Relaxed surfaces of Sc2Te3 (Fddd)

Miller indices refer to the conventional cell with roughly a = 8.2 Å, b = 11.6 Å, c = 24.6 Å. A slab's termination, or an adsorbate's site, needn't be the most stable one. Unless it was free, the lattice is the bulk crystal's, which may come from another functional.

A (010) slab with O added as an adsorbate (1 O, 16 Sc and 24 Te atoms), relaxed in r2SCAN+rVV10 with the first 20 atoms held:
41
Lattice="8.2549 0 0 -4.1275 12.3406 0 0 0 23.6475" pbc="T T F"
Te 1.119 7.257 5.818
Te 0.944 11.254 5.818
Te 1.1 3.055 6.108
Te 5.091 3.115 6.108
Te 5.094 7.279 6.158
Te -3.03 11.231 6.158
Sc 3.151 1.042 6.382
Sc 3.041 5.128 6.382
Sc -0.915 9.201 6.414
Sc 2.979 9.31 6.414
Sc 1.011 3.065 8.961
Sc 5.18 3.106 8.961
Te 7.22 1.02 9.099
Te -1.028 5.151 9.099
Sc 5.166 7.219 9.114
Sc -3.102 11.291 9.114
Te 3.102 1.017 9.188
Te 3.089 5.153 9.188
Te -1.008 9.253 9.213
Te 3.072 9.257 9.213
Te 1.054 3.135 11.887
Sc 7.284 1.054 11.986
Te 5.145 3.042 12.014
Sc -1.077 5.134 12.036
Te 1.049 7.188 11.99
Te -3.081 11.304 12.02
Te 1.027 11.368 12.002
Te 5.159 7.216 12.052
Sc -1.021 9.243 12.21
Sc 3.105 9.296 12.208
Sc 1.057 3.289 14.674
Sc 5.112 2.816 14.837
Sc 1.154 7.199 14.797
Sc 0.959 11.473 14.825
Te 7.508 0.995 14.941
Te -1.069 5.146 14.992
Te -0.871 9.247 15.063
Te 3.024 9.324 15.054
Te 2.234 0.83 15.323
O 4.483 1.019 15.307
Te 3.153 4.959 15.373

A (010) slab with O added as an adsorbate (1 O, 16 Sc and 24 Te atoms), relaxed in r2SCAN+rVV10 with the first 20 atoms held:
41
Lattice="8.2549 0 0 -4.1275 12.3406 0 0 0 23.6475" pbc="T T F"
Te 1.119 7.257 5.818
Te 0.944 11.254 5.818
Te 1.1 3.055 6.108
Te 5.091 3.115 6.108
Te 5.094 7.279 6.158
Te -3.03 11.231 6.158
Sc 3.151 1.042 6.382
Sc 3.041 5.128 6.382
Sc -0.915 9.201 6.414
Sc 2.979 9.31 6.414
Sc 1.011 3.065 8.961
Sc 5.18 3.106 8.961
Te 7.22 1.02 9.099
Te -1.028 5.151 9.099
Sc 5.166 7.219 9.114
Sc -3.102 11.291 9.114
Te 3.102 1.017 9.188
Te 3.089 5.153 9.188
Te -1.008 9.253 9.213
Te 3.072 9.257 9.213
Te 1.131 3.118 11.938
Te 5.259 3.126 11.947
Sc 7.331 1.075 12.038
Sc -0.955 5.278 12.047
O -1.512 7.207 12.047
Te -2.94 11.292 12.047
Te 1.035 11.413 11.981
Te 4.583 7 12.079
Te 1.514 7.108 12.056
Sc -0.882 9.064 12.185
Sc 3.136 9.501 12.243
Sc 1.219 3.072 14.735
Sc 5.142 3.186 14.743
Sc 1.015 11.354 14.791
Sc 1.275 7.25 14.872
Te 7.239 1.157 14.988
Te -0.869 5.125 14.992
Te -0.855 9.202 15.022
Te 3.108 9.413 15.125
Te 3.266 1.14 15.361
Te 3.083 5.073 15.518

A (010) slab with O added as an adsorbate (1 O, 16 Sc and 24 Te atoms), relaxed in r2SCAN+rVV10 with the first 20 atoms held:
41
Lattice="8.2549 0 0 -4.1275 12.3406 0 0 0 23.6475" pbc="T T F"
Te 1.119 7.257 5.818
Te 0.944 11.254 5.818
Te 1.1 3.055 6.108
Te 5.091 3.115 6.108
Te 5.094 7.279 6.158
Te -3.03 11.231 6.158
Sc 3.151 1.042 6.382
Sc 3.041 5.128 6.382
Sc -0.915 9.201 6.414
Sc 2.979 9.31 6.414
Sc 1.011 3.065 8.961
Sc 5.18 3.106 8.961
Te 7.22 1.02 9.099
Te -1.028 5.151 9.099
Sc 5.166 7.219 9.114
Sc -3.102 11.291 9.114
Te 3.102 1.017 9.188
Te 3.089 5.153 9.188
Te -1.008 9.253 9.213
Te 3.072 9.257 9.213
Te 1.051 3.073 11.938
Te 5.122 3.1 11.927
Sc -1.028 5.152 11.991
Te 1.068 7.178 11.95
Te 5.158 7.185 12.028
Te 1.003 11.323 12.041
Sc 7.2 1.026 12.051
Te -3.093 11.32 12.06
Sc -1.03 9.224 12.202
Sc 3.11 9.289 12.218
Sc 1.001 3.056 14.718
Sc 5.167 3.355 14.691
Sc 1.14 7.231 14.764
Sc 0.904 11.157 14.934
Te 7.102 1.152 14.991
Te -0.949 5.162 14.987
Te -1.023 9.037 15.02
Te 3.115 9.2 15.07
Te 2.951 5.027 15.515
O -0.257 12.318 15.781
Te 3.28 1.842 16.148

A (010) slab with S added as an adsorbate (1 S, 16 Sc and 24 Te atoms), relaxed in r2SCAN+rVV10 with the first 20 atoms held:
41
Lattice="8.2549 0 0 -4.1275 12.3406 0 0 0 23.6475" pbc="T T F"
Te 1.119 7.257 5.818
Te 0.944 11.254 5.818
Te 1.1 3.055 6.108
Te 5.091 3.115 6.108
Te 5.094 7.279 6.158
Te -3.03 11.231 6.158
Sc 3.151 1.042 6.382
Sc 3.041 5.128 6.382
Sc -0.915 9.201 6.414
Sc 2.979 9.31 6.414
Sc 1.011 3.065 8.961
Sc 5.18 3.106 8.961
Te 7.22 1.02 9.099
Te -1.028 5.151 9.099
Sc 5.166 7.219 9.114
Sc -3.102 11.291 9.114
Te 3.102 1.017 9.188
Te 3.089 5.153 9.188
Te -1.008 9.253 9.213
Te 3.072 9.257 9.213
Te 1.059 3.099 11.902
Sc 7.221 1.047 12.013
Te 5.15 3.096 11.958
Sc -1.058 5.123 12.039
Te 1.035 7.188 11.988
Te -3.102 11.31 12.038
Te 1.023 11.327 11.987
Te 5.152 7.198 12.055
Sc -1.053 9.244 12.19
Sc 3.094 9.281 12.21
S 3.199 1.222 14.434
Sc 1.165 2.999 14.666
Sc 5.018 3.006 14.819
Sc 1.06 7.2 14.792
Sc 0.896 11.388 14.839
Te 7.266 1.059 14.941
Te -0.962 5.003 14.978
Te -0.989 9.25 15.049
Te 2.947 9.319 15.065
Te 2.997 5.004 15.418
Te 3.794 1.046 16.783

A (010) slab with S added as an adsorbate (1 S, 16 Sc and 24 Te atoms), relaxed in r2SCAN+rVV10 with the first 20 atoms held:
41
Lattice="8.2549 0 0 -4.1275 12.3406 0 0 0 23.6475" pbc="T T F"
Te 1.119 7.257 5.818
Te 0.944 11.254 5.818
Te 1.1 3.055 6.108
Te 5.091 3.115 6.108
Te 5.094 7.279 6.158
Te -3.03 11.231 6.158
Sc 3.151 1.042 6.382
Sc 3.041 5.128 6.382
Sc -0.915 9.201 6.414
Sc 2.979 9.31 6.414
Sc 1.011 3.065 8.961
Sc 5.18 3.106 8.961
Te 7.22 1.02 9.099
Te -1.028 5.151 9.099
Sc 5.166 7.219 9.114
Sc -3.102 11.291 9.114
Te 3.102 1.017 9.188
Te 3.089 5.153 9.188
Te -1.008 9.253 9.213
Te 3.072 9.257 9.213
Te 5.149 3.049 11.911
Sc 7.294 1.046 12.025
Te 1.068 3.085 11.974
Sc -1.014 5.107 12.002
Te 1.003 7.21 12.02
Te 5.156 7.207 12.029
Te -3.095 11.302 12.049
Te 1.02 11.343 12.006
Sc -1.04 9.248 12.219
Sc 3.081 9.277 12.209
Te 3.337 5.255 14.506
Sc 5.264 2.963 14.678
Sc 0.97 11.336 14.817
Sc 1.203 3.281 14.869
Te -1.115 5.111 14.901
Sc 1.052 7.156 14.906
Te 7.333 1.048 14.975
Te -0.964 9.262 15.078
Te 2.986 9.284 15.07
Te 3.237 1.236 15.516
S 1.934 5.178 16.481

A (010) slab with S added as an adsorbate (1 S, 16 Sc and 24 Te atoms), relaxed in r2SCAN+rVV10 with the first 20 atoms held:
41
Lattice="8.2549 0 0 -4.1275 12.3406 0 0 0 23.6475" pbc="T T F"
Te 1.119 7.257 5.818
Te 0.944 11.254 5.818
Te 1.1 3.055 6.108
Te 5.091 3.115 6.108
Te 5.094 7.279 6.158
Te -3.03 11.231 6.158
Sc 3.151 1.042 6.382
Sc 3.041 5.128 6.382
Sc -0.915 9.201 6.414
Sc 2.979 9.31 6.414
Sc 1.011 3.065 8.961
Sc 5.18 3.106 8.961
Te 7.22 1.02 9.099
Te -1.028 5.151 9.099
Sc 5.166 7.219 9.114
Sc -3.102 11.291 9.114
Te 3.102 1.017 9.188
Te 3.089 5.153 9.188
Te -1.008 9.253 9.213
Te 3.072 9.257 9.213
Te 5.127 3.071 11.932
Te 1.037 11.325 11.942
Sc 7.271 1.068 12.017
Te 1.066 3.093 11.983
Sc -1.027 5.086 12.016
Te 1.024 7.194 11.984
Te 5.144 7.194 12.037
Te -3.096 11.321 12.049
Sc -1.069 9.25 12.163
Sc 3.102 9.277 12.187
Sc 5.181 3.032 14.704
Sc 0.96 11.303 14.747
Sc 0.95 7.297 14.779
Sc 1.084 3.05 14.949
Te -1.076 5.136 14.919
Te 7.216 1.035 15.005
Te -1.044 9.289 15.027
Te 2.985 9.264 15.045
Te 3.242 1.088 15.242
Te 3.092 5.177 15.321
S 1.769 4.115 17.031

A (010) slab with S added as an adsorbate (1 S, 16 Sc and 24 Te atoms), relaxed in r2SCAN+rVV10 with the first 20 atoms held:
41
Lattice="8.2549 0 0 -4.1275 12.3406 0 0 0 23.6475" pbc="T T F"
Te 1.119 7.257 5.818
Te 0.944 11.254 5.818
Te 1.1 3.055 6.108
Te 5.091 3.115 6.108
Te 5.094 7.279 6.158
Te -3.03 11.231 6.158
Sc 3.151 1.042 6.382
Sc 3.041 5.128 6.382
Sc -0.915 9.201 6.414
Sc 2.979 9.31 6.414
Sc 1.011 3.065 8.961
Sc 5.18 3.106 8.961
Te 7.22 1.02 9.099
Te -1.028 5.151 9.099
Sc 5.166 7.219 9.114
Sc -3.102 11.291 9.114
Te 3.102 1.017 9.188
Te 3.089 5.153 9.188
Te -1.008 9.253 9.213
Te 3.072 9.257 9.213
Te 1.063 3.078 11.949
Te 5.145 3.091 11.958
Te 5.157 7.186 12.028
Te -3.107 11.309 12.03
Sc 7.229 1.046 12.057
Sc -1.021 5.119 12.055
Te 1.068 7.184 12.099
Sc 3.065 9.266 12.099
Te 1.043 11.314 12.106
Sc -1.026 9.231 12.152
Sc 1.163 3.009 14.757
Sc 5.049 3.164 14.767
Te -1.148 9.229 14.921
Te 7.153 1.1 15.012
Te -0.93 5.07 15.011
Sc 1.101 7.354 14.969
Te 3.585 9.174 15.005
Sc 0.967 11.21 14.968
Te 3.223 1.076 15.395
Te 2.984 5.08 15.395
S 1.706 9.331 16.532

A (010) slab (16 Sc and 24 Te atoms), relaxed in r2SCAN+rVV10 with the first 20 atoms held:
40
Lattice="8.2549 0 0 -4.1275 12.3406 0 0 0 23.6475" pbc="T T F"
Te 1.119 7.257 5.818
Te 0.944 11.254 5.818
Te 1.1 3.055 6.108
Te 5.091 3.115 6.108
Te 5.094 7.279 6.158
Te -3.03 11.231 6.158
Sc 3.151 1.042 6.382
Sc 3.041 5.128 6.382
Sc -0.915 9.201 6.414
Sc 2.979 9.31 6.414
Sc 1.011 3.065 8.961
Sc 5.18 3.106 8.961
Te 7.22 1.02 9.099
Te -1.028 5.151 9.099
Sc 5.166 7.219 9.114
Sc -3.102 11.291 9.114
Te 3.102 1.017 9.188
Te 3.089 5.153 9.188
Te -1.008 9.253 9.213
Te 3.072 9.257 9.213
Te 1.049 3.082 11.932
Te 5.129 3.088 11.928
Sc 7.222 1.049 12.028
Sc -1.044 5.121 12.028
Te 1.031 7.189 11.959
Te 5.15 7.19 12.046
Te -3.099 11.322 12.048
Te 1.02 11.321 11.954
Sc -1.06 9.234 12.184
Sc 3.11 9.277 12.186
Sc 1.139 3.035 14.727
Sc 5.02 3.141 14.722
Sc 1.074 7.215 14.764
Sc 0.966 11.301 14.759
Te 7.139 1.118 14.98
Te -0.98 5.057 14.98
Te -0.973 9.227 15.035
Te 3.014 9.287 15.037
Te 3.166 1.086 15.316
Te 2.992 5.084 15.347
